Relaxed structures from a DFT study of a 5-layer stack of BN in Ab Bc Ca Ab Ca stacking; sites lettered from the bottom, anions in capitals

They can include metastable forms, forms that only their symmetry keeps from distorting, and reference structures, such as a clean host or a free molecule. Many lattices were held, and may come from another functional.

A free-standing sheet (5 B and 5 N atoms), relaxed in r2SCAN+rVV10:
10
Lattice="2.1632 -1.2489 0 2.1632 1.2489 0 0 0 27" pbc="T T F"
N 0 0 6.958
B 1.442 0 6.96
N 1.442 0 10.236
B 2.884 0 10.237
B 0 0 13.5
N 2.884 0 13.5
N 0 0 16.764
B 1.442 0 16.764
B 0 0 20.04
N 2.884 0 20.042

A free-standing sheet (5 B and 5 N atoms), relaxed in rev-vdW-DF2:
10
Lattice="2.1726 -1.2544 0 2.1726 1.2544 0 0 0 27" pbc="T T F"
N 0 0 6.966
B 1.448 0 6.967
N 1.448 0 10.238
B 2.897 0 10.239
B 0 0 13.501
N 2.897 0 13.5
N 0 0 16.761
B 1.448 0 16.761
B 0 0 20.032
N 2.897 0 20.034

A free-standing sheet (5 B and 5 N atoms), relaxed in optB86b-vdW:
10
Lattice="2.1739 -1.2551 0 2.1739 1.2551 0 0 0 27" pbc="T T F"
N 0 0 6.991
B 1.449 0 6.993
N 1.449 0 10.25
B 2.899 0 10.251
B 0 0 13.501
N 2.899 0 13.5
N 0 0 16.75
B 1.449 0 16.75
B 0 0 20.007
N 2.899 0 20.008

A free-standing sheet (5 B and 5 N atoms), relaxed in LDA:
10
Lattice="2.156 -1.2447 0 2.156 1.2447 0 0 0 27" pbc="T T F"
N 0 0 7.039
B 1.437 0 7.041
N 1.437 0 10.267
B 2.875 0 10.268
B 0 0 13.501
N 2.875 0 13.5
N 0 0 16.733
B 1.437 0 16.733
B 0 0 19.958
N 2.875 0 19.96
